Relaxed structures from a DFT study of Ru on Ga's site in InGaAs2 (P-4m2)

They can include metastable forms and reference structures, such as a clean host or a free molecule. Learned potentials proposed many of the starting structures, and made any amorphous part.

A periodic cell (As128Ga63In64Ru, charge +1), relaxed in HSE06:
256
Lattice="-16.6389 0 11.8529 16.6389 0 11.8529 0 16.6389 -11.8529" pbc="T T T"
As -0.007 14.554 -10.26
As -2.085 16.632 -7.519
In -0.001 8.323 -5.929
In -0.003 12.48 -5.932
As 0.001 6.24 -4.334
As -4.161 10.398 -4.331
As 0 10.402 -4.335
As 4.159 10.402 -4.335
As -8.327 14.564 -4.325
As -4.164 14.557 -4.33
As 0.008 14.565 -4.344
As 4.15 14.565 -4.344
As 8.322 14.557 -4.33
Ga -2.07 6.24 -2.957
Ga 2.079 6.249 -2.971
Ga -6.24 10.399 -2.963
Ga -2.08 10.404 -2.967
Ga 2.079 10.406 -2.968
Ga 6.239 10.404 -2.967
Ga -6.246 14.559 -2.959
Ga -2.082 14.569 -2.969
Ga 2.079 14.566 -2.964
Ga 6.24 14.569 -2.97
Ga 10.404 14.559 -2.959
As -2.083 8.322 -1.597
As 2.079 8.324 -1.6
As -6.24 12.479 -1.595
As -2.076 12.486 -1.602
As 2.079 12.484 -1.599
As 6.235 12.486 -1.602
In -4.16 4.162 0.005
In 0.018 4.169 0.003
In 4.14 4.169 0.003
In -4.162 8.323 -0.001
In -0.001 8.328 -0.009
In 4.159 8.328 -0.009
In 8.321 8.323 -0.001
In -8.318 12.476 -0.001
In -4.158 12.482 -0.004
In 0 12.482 -0.003
In 4.158 12.482 -0.003
In 8.316 12.483 -0.004
In 12.477 12.476 -0.001
In -16.621 16.629 0.003
In -12.499 16.629 0.003
In -8.321 16.636 0.006
In 12.479 16.636 0.005
As -4.139 2.08 1.597
As -8.321 6.24 1.595
As -4.164 6.243 1.595
As -0.007 6.244 1.593
As 4.165 6.244 1.593
As 8.322 6.243 1.595
As -12.478 10.399 1.594
As -8.32 10.396 1.593
As -4.161 10.402 1.592
As -0.002 10.399 1.593
As 4.161 10.399 1.593
As 8.319 10.402 1.592
As 12.479 10.396 1.593
As -12.473 14.554 1.593
As -8.317 14.555 1.595
As -4.16 14.558 1.595
As -0.001 14.558 1.596
As 4.159 14.558 1.595
As 8.318 14.558 1.595
As 12.476 14.556 1.595
As 0.09 2.08 1.659
As 4.067 2.08 1.659
Ga 2.079 6.232 2.933
Ga -14.56 14.566 2.933
Ga -6.23 2.08 2.971
Ga -2.074 2.08 2.994
Ru 2.079 2.08 2.963
Ga 6.231 2.08 2.994
Ga -10.4 6.24 2.963
Ga -6.243 6.242 2.965
Ga -2.088 6.247 2.963
Ga 6.246 6.247 2.963
Ga 10.401 6.242 2.965
Ga -14.559 10.41 2.956
Ga -10.397 10.396 2.962
Ga -6.24 10.399 2.963
Ga -2.083 10.402 2.961
Ga 2.079 10.388 2.955
Ga 6.242 10.402 2.961
Ga 10.399 10.399 2.963
Ga 14.556 10.397 2.962
Ga -10.393 14.551 2.964
Ga -6.238 14.556 2.965
Ga -2.081 14.558 2.963
Ga 2.079 14.553 2.961
Ga 6.239 14.559 2.963
Ga 10.396 14.557 2.965
Ga 14.551 14.551 2.963
As 2.079 0.092 4.268
As 2.079 4.068 4.268
As -6.24 4.161 4.333
As -2.085 4.166 4.334
As 6.243 4.166 4.334
As -10.399 8.318 4.332
As -6.243 8.319 4.334
As -2.084 8.322 4.331
As 2.079 8.298 4.329
As 6.242 8.322 4.331
As 10.402 8.32 4.334
As -14.56 12.501 4.33
As -10.396 12.476 4.331
As -6.237 12.479 4.334
As -2.081 12.48 4.331
As 2.079 12.468 4.329
As 6.24 12.48 4.331
As 10.396 12.479 4.334
As 14.555 12.476 4.331
As -10.396 16.632 4.334
As 2.079 16.636 4.329
In -8.323 0.001 5.929
In -4.17 0 5.936
In -0.011 0.019 5.924
In 4.169 0.019 5.924
In 8.327 -0.001 5.936
In -0.011 4.141 5.924
In 4.169 4.141 5.924
In -8.323 4.158 5.929
In -4.17 4.16 5.936
In 8.327 4.16 5.935
In 12.481 4.158 5.929
In -12.479 8.322 5.924
In -8.323 8.316 5.931
In -4.164 8.321 5.927
In -0.003 8.319 5.921
In 4.162 8.319 5.921
In 8.322 8.321 5.927
In 12.482 8.316 5.931
In -12.477 12.48 5.921
In -8.317 12.477 5.927
In -4.157 12.482 5.93
In -0.001 12.476 5.923
In 4.159 12.476 5.923
In 8.315 12.482 5.93
In 12.475 12.477 5.927
As -12.48 2.08 7.518
As -8.325 2.08 7.526
As -4.166 2.08 7.526
As -0.002 2.08 7.531
As 4.159 2.08 7.531
As 8.323 2.08 7.526
As 12.483 2.08 7.525
As -12.481 6.24 7.519
As -8.327 6.235 7.528
As -4.164 6.242 7.523
As 0.008 6.234 7.508
As 4.15 6.233 7.508
As 8.322 6.242 7.523
As 12.485 6.235 7.528
As -8.319 10.398 7.522
As -4.16 10.4 7.522
As 0 10.396 7.518
As 4.158 10.396 7.518
As 8.319 10.4 7.521
As -4.153 14.564 7.528
As 0.001 14.558 7.518
As 4.158 14.558 7.518
Ga -10.407 2.079 8.891
Ga -6.248 2.08 8.895
Ga -2.091 2.08 8.898
Ga 2.079 2.08 8.899
Ga 6.249 2.08 8.898
Ga 10.406 2.08 8.895
Ga -10.41 6.24 8.896
Ga -6.246 6.239 8.894
Ga -2.082 6.23 8.884
Ga 2.079 6.234 8.888
Ga 6.24 6.23 8.883
Ga 10.404 6.239 8.893
Ga -6.24 10.399 8.89
Ga -2.08 10.394 8.886
Ga 2.079 10.393 8.884
Ga 6.239 10.394 8.885
Ga 2.079 14.549 8.882
Ga -2.07 14.558 8.896
Ga 6.229 14.558 8.896
As -14.56 4.16 10.249
As -10.407 0.008 10.271
As -6.244 0 10.261
As -2.082 0.001 10.261
As 2.079 0.001 10.261
As 6.24 0.001 10.261
As 10.402 0.001 10.261
As -10.407 4.15 10.271
As -6.244 4.159 10.262
As -2.082 4.159 10.261
As 2.079 4.16 10.261
As 6.24 4.159 10.261
As 10.402 4.159 10.261
As 14.565 4.15 10.271
As -10.398 8.323 10.256
As -6.239 8.32 10.258
As -2.076 8.313 10.251
As 2.079 8.315 10.254
As 6.234 8.313 10.251
As 10.398 8.32 10.258
As -6.241 12.479 10.258
As -2.082 12.476 10.256
As 2.079 12.475 10.253
As 6.241 12.475 10.256
In -4.157 8.316 11.849
In 8.316 8.316 11.849
In -0.001 12.47 11.844
In 4.16 12.47 11.844
In -4.164 0 11.856
In -0.001 0 11.856
In 4.16 0 11.856
In 8.322 0 11.856
In -8.321 4.162 11.859
In -4.164 4.16 11.856
In -0.001 4.16 11.856
In 4.16 4.16 11.856
In 8.322 4.16 11.856
In 0.001 8.317 11.851
In 4.158 8.317 11.85
As -4.172 2.08 13.45
As -0.004 2.08 13.45
As 4.162 2.08 13.45
As 8.33 2.08 13.449
As -4.16 6.24 13.448
As -0.001 6.241 13.449
As 4.159 6.241 13.449
As -0.002 10.399 13.447
As -8.343 2.08 13.45
Ga -6.252 2.08 14.824
Ga -2.087 2.08 14.818
Ga 2.079 2.08 14.816
Ga 6.245 2.08 14.818
Ga -2.081 6.24 14.816
Ga 2.079 6.246 14.815
As -6.24 -0.002 16.186
As -2.082 -0.001 16.183
As 6.24 0 16.183
As 10.399 -0.001 16.186
As -6.24 4.161 16.186
As -2.082 4.16 16.183
As 2.079 4.163 16.182
As 6.24 4.16 16.183
As -2.081 8.318 16.184
As 2.079 8.33 16.183
In -4.157 0.001 17.782
In -0.001 -0.001 17.776
In 4.159 -0.001 17.776
In -0.001 4.16 17.776
In 4.159 4.16 17.776
As 0 2.08 19.371
Ga -2.074 2.079 20.744
Ga 2.079 2.08 20.733
As -2.074 0.008 22.124
As 2.079 -0.001 22.102

A periodic cell (As128Ga63In64Ru, net moment 1 μB), relaxed in HSE06:
256
Lattice="-16.6389 0 11.8529 16.6389 0 11.8529 0 16.6389 -11.8529" pbc="T T T"
As 0 14.537 -10.256
As 2.079 16.6 -7.626
As -2.08 16.632 -7.523
In 0.023 16.633 -5.962
In 4.136 16.633 -5.962
In -0.005 12.47 -5.926
As 0.001 6.235 -4.326
As -4.162 10.398 -4.333
As -0.002 10.394 -4.329
As 4.161 10.394 -4.329
As -8.328 14.565 -4.323
As -4.164 14.559 -4.332
As 0.005 14.561 -4.345
As 4.153 14.561 -4.345
As 8.322 14.559 -4.332
Ga 2.079 6.239 -2.956
Ga -6.24 10.399 -2.963
Ga -2.083 10.4 -2.965
Ga 2.079 10.4 -2.964
Ga -6.244 14.561 -2.961
Ga -2.079 14.565 -2.973
Ga 2.079 14.559 -2.97
Ga 6.237 14.565 -2.973
Ga 10.402 14.561 -2.961
Ga -2.071 6.232 -2.949
Ga -10.41 14.566 -2.949
As -2.085 8.322 -1.595
As 2.079 8.323 -1.594
As -6.239 12.479 -1.595
As -2.079 12.484 -1.602
As 2.079 12.482 -1.599
As 6.237 12.484 -1.602
In 0.025 0.009 0.044
In -4.155 4.158 0.005
In 0.025 4.15 0.044
In 4.134 4.15 0.044
In -4.163 8.32 0.002
In -0.005 8.331 -0.005
In 4.163 8.331 -0.005
In 8.321 8.32 0.002
In -8.318 12.478 0.002
In -4.157 12.482 -0.003
In -0.001 12.486 -0.004
In 4.16 12.486 -0.004
In 8.316 12.482 -0.003
In 12.476 12.478 0.002
As -4.127 2.08 1.602
As -8.323 6.236 1.592
As -4.163 6.241 1.596
As 8.321 6.241 1.596
As 0 6.261 1.597
As 4.159 6.261 1.597
As -12.479 10.389 1.593
As -8.32 10.396 1.594
As -4.16 10.402 1.594
As -0.001 10.41 1.593
As 4.16 10.41 1.593
As 8.319 10.402 1.594
As 12.479 10.396 1.594
As -12.48 14.537 1.597
As -8.318 14.557 1.596
As -4.157 14.562 1.592
As 0 14.566 1.591
As 4.158 14.566 1.591
As 8.316 14.562 1.592
As 12.476 14.557 1.596
As 0.13 2.079 1.684
As 4.028 2.079 1.684
Ga -6.223 2.08 2.966
Ga -2.037 2.08 2.977
Ga 6.195 2.08 2.977
Ga -6.243 6.239 2.962
Ga -2.08 6.247 2.962
Ga 6.239 6.247 2.962
Ga 2.079 6.323 2.962
Ga -10.4 10.393 2.963
Ga -6.24 10.399 2.964
Ga -2.08 10.405 2.963
Ga 2.079 10.435 2.96
Ga 6.239 10.405 2.963
Ga 10.399 10.399 2.964
Ga -14.56 14.476 2.961
Ga -10.4 14.551 2.962
Ga -6.237 14.56 2.962
Ga -2.079 14.563 2.961
Ga 2.079 14.574 2.961
Ga 6.237 14.563 2.961
Ga 10.396 14.56 2.962
Ga 14.559 14.551 2.962
Ru 2.079 2.08 3.082
As 2.079 4.199 4.227
As -6.241 4.16 4.333
As -2.08 4.167 4.33
As 6.239 4.167 4.33
As -10.4 8.314 4.332
As -6.245 8.317 4.333
As -2.083 8.325 4.331
As 6.242 8.325 4.331
As 10.403 8.317 4.333
As 2.079 8.376 4.341
As -14.56 12.423 4.341
As -10.397 12.473 4.331
As -6.236 12.481 4.333
As -2.08 12.485 4.332
As 2.079 12.503 4.334
As 6.239 12.485 4.332
As 10.394 12.481 4.333
As 14.556 12.473 4.331
As -10.4 16.632 4.33
In -8.322 0.003 5.931
In -4.16 -0.001 5.926
In 8.319 -0.001 5.926
In -12.48 4.156 5.931
In -8.322 4.156 5.931
In -4.16 4.16 5.926
In 0.023 4.166 5.891
In 4.136 4.166 5.891
In 8.319 4.16 5.926
In 12.481 4.156 5.931
In -12.479 8.313 5.928
In -8.324 8.313 5.931
In -4.163 8.32 5.925
In -0.005 8.329 5.927
In 4.163 8.329 5.927
In 8.322 8.32 5.925
In 12.482 8.313 5.931
In 16.637 8.313 5.929
In -12.476 12.47 5.927
In -8.317 12.478 5.925
In -4.157 12.485 5.931
In -0.002 12.485 5.928
In 4.16 12.485 5.928
In 8.315 12.485 5.931
In 12.476 12.478 5.925
As -12.482 2.08 7.53
As -8.328 2.08 7.531
As -4.163 2.08 7.519
As 0.009 2.08 7.488
As 4.149 2.08 7.488
As 8.321 2.08 7.519
As 12.486 2.08 7.531
As -12.481 6.235 7.526
As -8.328 6.233 7.53
As -4.164 6.24 7.52
As 0.005 6.238 7.508
As 4.153 6.238 7.508
As 8.322 6.24 7.52
As 12.486 6.233 7.53
As -8.319 10.398 7.52
As -4.162 10.4 7.52
As -0.003 10.405 7.524
As 4.161 10.405 7.524
As 8.32 10.4 7.52
As -4.153 14.565 7.53
As 0.001 14.563 7.526
As 4.157 14.563 7.526
Ga -14.56 2.08 8.904
Ga -10.408 2.08 8.906
Ga -6.243 2.08 8.891
Ga -2.071 2.08 8.869
Ga 2.079 2.08 8.869
Ga 6.23 2.08 8.869
Ga 10.401 2.08 8.891
Ga 14.566 2.08 8.906
Ga -10.41 6.232 8.904
Ga -6.244 6.238 8.892
Ga -2.079 6.234 8.88
Ga 2.079 6.239 8.883
Ga 6.237 6.234 8.88
Ga 10.402 6.238 8.892
Ga -10.397 10.4 8.888
Ga -6.24 10.399 8.89
Ga -2.083 10.399 8.888
Ga 2.079 10.399 8.889
Ga 6.241 10.399 8.888
Ga -2.071 14.566 8.904
Ga 2.079 14.559 8.896
As -2.078 0.005 10.248
As 2.079 0.004 10.247
As 6.237 0.005 10.248
As -2.078 4.154 10.248
As 2.079 4.156 10.247
As 6.237 4.154 10.248
As -10.42 0.007 10.285
As -6.244 0.001 10.261
As 10.403 0.001 10.261
As -14.56 4.162 10.269
As -10.42 4.152 10.286
As -6.244 4.158 10.261
As 10.403 4.158 10.261
As 14.578 4.152 10.286
As -10.396 8.322 10.258
As -6.239 8.319 10.258
As -2.079 8.314 10.251
As 2.079 8.317 10.254
As 6.237 8.314 10.251
As 10.398 8.319 10.258
As -6.241 12.479 10.258
As -2.085 12.477 10.258
As 2.079 12.476 10.259
As 6.243 12.477 10.258
As 2.079 16.637 10.269
In -4.158 0.003 11.848
In 0.001 0.004 11.845
In 4.158 0.004 11.845
In 8.317 0.003 11.848
In -4.158 4.156 11.848
In 0.001 4.156 11.845
In 4.158 4.156 11.845
In 8.317 4.156 11.848
In -4.157 8.316 11.85
In -0.001 8.312 11.849
In 4.16 8.312 11.849
In 8.316 8.316 11.85
In -0.005 12.468 11.848
In 4.163 12.468 11.848
In -12.505 0.009 11.897
In -8.325 0.001 11.858
In 12.484 0.001 11.858
In -8.325 4.158 11.858
As -4.172 2.08 13.448
As -0.003 2.08 13.445
As 4.162 2.08 13.445
As 8.33 2.08 13.448
As -4.157 6.236 13.445
As 0 6.232 13.444
As 4.158 6.232 13.444
As -0.001 10.389 13.446
As -8.353 2.08 13.455
Ga -6.258 2.08 14.819
Ga -2.086 2.08 14.815
Ga 2.079 2.08 14.814
Ga 6.244 2.08 14.815
Ga -6.237 6.239 14.815
Ga -2.079 6.235 14.814
Ga 2.079 6.225 14.814
Ga 6.237 6.235 14.814
Ga -2.08 10.393 14.816
Ga 2.079 10.364 14.813
As -6.239 0 16.186
As -2.08 0.002 16.185
As 2.079 0.007 16.187
As 6.239 0.002 16.185
As 10.398 0 16.186
As -6.239 4.16 16.186
As -2.08 4.157 16.185
As 2.079 4.153 16.187
As 6.239 4.157 16.185
As -2.08 8.314 16.185
As 2.079 8.295 16.187
In -4.158 0.003 17.783
In -0.001 0.004 17.783
In 4.159 0.004 17.783
In -0.001 4.156 17.783
As 0.002 2.08 19.383
As -2.061 0.007 22.138

A periodic cell (As128Ga63In64Ru, charge +1), relaxed in DD-r2SCAN (8% exact exchange):
256
Lattice="-16.578 0 11.8196 16.578 0 11.8196 0 16.578 -11.8196" pbc="T T T"
As -0.007 14.502 -10.227
As -2.077 16.572 -7.502
In -0.001 8.292 -5.913
In -0.003 12.433 -5.914
As 0.001 6.218 -4.318
As -4.146 10.36 -4.315
As 0 10.363 -4.318
As 4.143 10.363 -4.318
As -8.296 14.51 -4.309
As -4.148 14.504 -4.314
As 0.008 14.51 -4.326
As 4.136 14.51 -4.326
As 8.292 14.504 -4.314
Ga 2.072 6.226 -2.962
Ga -6.217 10.361 -2.955
Ga -2.073 10.366 -2.958
Ga 2.072 10.367 -2.959
Ga 6.216 10.366 -2.958
Ga -6.222 14.506 -2.951
Ga -2.074 14.515 -2.96
Ga 2.072 14.511 -2.954
Ga 6.218 14.515 -2.96
Ga 10.366 14.506 -2.951
Ga -2.063 6.218 -2.95
As -2.075 8.292 -1.596
As 2.072 8.293 -1.598
As -6.216 12.433 -1.594
As -2.069 12.44 -1.6
As 2.072 12.437 -1.597
As 6.212 12.44 -1.6
In -4.145 4.147 0.005
In 0.015 4.153 0.002
In 4.129 4.153 0.002
In -4.147 8.292 0
In -0.001 8.297 -0.008
In 4.144 8.297 -0.008
In 8.29 8.292 0
In -8.288 12.43 0
In -4.143 12.437 -0.003
In 0 12.436 -0.002
In 4.143 12.436 -0.002
In 8.286 12.437 -0.003
In 12.431 12.43 0
In -16.563 16.569 0.002
In -12.449 16.569 0.002
In -8.289 16.575 0.005
In 12.433 16.575 0.005
As -4.125 2.072 1.595
As -8.29 6.217 1.595
As -4.148 6.22 1.595
As -0.006 6.221 1.593
As 4.15 6.221 1.593
As 8.291 6.22 1.595
As -12.433 10.362 1.593
As -8.289 10.358 1.592
As -4.145 10.364 1.592
As -0.002 10.361 1.593
As 4.145 10.361 1.593
As 8.288 10.364 1.592
As 12.433 10.358 1.592
As -12.428 14.502 1.593
As -8.287 14.502 1.595
As -4.144 14.505 1.595
As -0.001 14.504 1.596
As 4.144 14.504 1.596
As 8.288 14.505 1.595
As 12.43 14.502 1.595
As 0.084 2.072 1.655
As 4.059 2.072 1.655
Ga 2.072 6.212 2.928
Ga -14.506 10.371 2.947
Ga 2.072 10.351 2.947
Ga -14.506 14.51 2.928
Ga -6.208 2.072 2.963
Ga -2.068 2.072 2.982
Ru 2.072 2.072 2.955
Ga 6.211 2.072 2.982
Ga -10.361 6.217 2.955
Ga -6.22 6.219 2.956
Ga -2.08 6.224 2.955
Ga 6.223 6.224 2.955
Ga 10.363 6.219 2.956
Ga -10.359 10.359 2.954
Ga -6.217 10.361 2.955
Ga -2.075 10.363 2.954
Ga 6.219 10.363 2.954
Ga 10.361 10.361 2.955
Ga 14.503 10.359 2.954
Ga -10.355 14.499 2.955
Ga -6.215 14.503 2.956
Ga -2.073 14.505 2.955
Ga 2.072 14.5 2.954
Ga 6.217 14.505 2.955
Ga 10.358 14.503 2.956
Ga 14.498 14.499 2.955
As 2.072 0.085 4.256
As -6.217 4.146 4.317
As 2.072 4.06 4.256
As -2.077 4.15 4.318
As 6.22 4.15 4.318
As -10.361 8.288 4.316
As -6.22 8.289 4.318
As -2.076 8.292 4.316
As 2.072 8.269 4.315
As 6.22 8.292 4.316
As 10.363 8.289 4.318
As -10.359 12.431 4.316
As -6.215 12.433 4.318
As -2.074 12.434 4.316
As 2.072 12.423 4.314
As 6.217 12.434 4.316
As 10.358 12.433 4.318
As 14.502 12.431 4.316
As -14.506 12.453 4.315
As -10.358 16.572 4.318
As 2.072 16.575 4.314
In -8.292 0.001 5.912
In -4.153 -0.001 5.919
In -0.009 0.015 5.908
In 4.153 0.015 5.908
In 8.296 -0.001 5.919
In -8.292 4.144 5.912
In -4.153 4.145 5.919
In -0.009 4.129 5.908
In 4.153 4.129 5.908
In 8.297 4.145 5.919
In 12.435 4.144 5.912
In -12.434 8.292 5.907
In -8.293 8.287 5.914
In -4.148 8.291 5.911
In -0.003 8.289 5.905
In 4.147 8.289 5.905
In 8.291 8.291 5.911
In 12.436 8.286 5.914
In -12.431 12.433 5.905
In -8.287 12.432 5.911
In -4.142 12.436 5.914
In -0.001 12.43 5.907
In 4.144 12.43 5.907
In 8.285 12.436 5.914
In 12.43 12.432 5.911
As -12.434 2.072 7.501
As -8.293 2.072 7.508
As -4.149 2.072 7.508
As -0.001 2.072 7.512
As 4.144 2.072 7.512
As 8.292 2.072 7.509
As 12.437 2.072 7.508
As -12.435 6.217 7.501
As -8.296 6.212 7.51
As -4.148 6.219 7.506
As 0.008 6.212 7.493
As 4.136 6.212 7.493
As 8.292 6.219 7.506
As 12.439 6.212 7.51
As -8.289 10.36 7.504
As -4.146 10.362 7.505
As 0 10.359 7.502
As 4.143 10.359 7.502
As 8.289 10.362 7.505
As -4.139 14.51 7.51
As 0.001 14.505 7.501
As 4.143 14.505 7.501
Ga -10.367 2.072 8.865
Ga -6.223 2.072 8.87
Ga -2.082 2.072 8.872
Ga 2.072 2.072 8.873
Ga 6.225 2.072 8.872
Ga 10.367 2.072 8.87
Ga -10.371 6.218 8.87
Ga -6.222 6.217 8.869
Ga -2.074 6.207 8.86
Ga 2.072 6.211 8.865
Ga 6.218 6.207 8.86
Ga 10.366 6.217 8.869
Ga -6.217 10.361 8.865
Ga -2.073 10.356 8.861
Ga 2.072 10.355 8.86
Ga 6.216 10.356 8.861
Ga -2.063 14.504 8.87
Ga 2.072 14.497 8.858
Ga 6.207 14.504 8.87
As -10.366 0.008 10.237
As -6.22 0.001 10.228
As -2.074 0.001 10.229
As 2.072 0 10.229
As 6.217 0.001 10.229
As 10.363 0 10.228
As -14.506 4.145 10.218
As -10.366 4.136 10.237
As -6.22 4.144 10.228
As -2.074 4.143 10.229
As 2.072 4.144 10.229
As 6.217 4.143 10.229
As 10.363 4.144 10.228
As 14.51 4.136 10.237
As -10.36 8.292 10.224
As -6.216 8.289 10.225
As -2.069 8.283 10.22
As 2.072 8.285 10.223
As 6.212 8.283 10.22
As 10.36 8.289 10.226
As -6.218 12.433 10.226
As -2.075 12.43 10.224
As 2.072 12.429 10.222
As 6.218 12.43 10.224
In -4.148 0 11.823
In -0.001 0 11.823
In 4.144 0 11.823
In 8.291 0 11.823
In -8.289 4.147 11.825
In -4.148 4.145 11.823
In -0.001 4.144 11.823
In 4.144 4.144 11.823
In 8.291 4.145 11.823
In -4.143 8.286 11.816
In 0 8.286 11.818
In 4.143 8.286 11.818
In 8.286 8.286 11.816
In -0.001 12.425 11.811
In 4.144 12.425 11.811
As -8.309 2.072 13.415
As -4.155 2.072 13.416
As -0.004 2.072 13.416
As 4.147 2.072 13.416
As 8.299 2.072 13.416
As -4.145 6.217 13.414
As -0.001 6.218 13.415
As 4.144 6.218 13.415
As -0.002 10.362 13.413
Ga -6.227 2.072 14.783
Ga -2.078 2.072 14.777
Ga 2.072 2.072 14.775
Ga 6.222 2.072 14.777
Ga -2.073 6.217 14.775
Ga 2.072 6.222 14.773
As -6.218 -0.001 16.137
As -2.074 0 16.134
As 6.218 0 16.134
As 10.361 -0.002 16.137
As -6.218 4.146 16.137
As -2.074 4.145 16.134
As 2.072 4.148 16.134
As 6.218 4.145 16.134
As -2.074 8.288 16.135
As 2.072 8.299 16.134
In -4.143 0.001 17.732
In -0.001 0 17.727
In 4.144 0 17.727
In -0.001 4.145 17.727
In 4.144 4.145 17.727
As 0 2.072 19.321
Ga -2.067 2.072 20.685
Ga 2.072 2.072 20.676
As 2.072 0 22.037
As -2.068 0.008 22.056
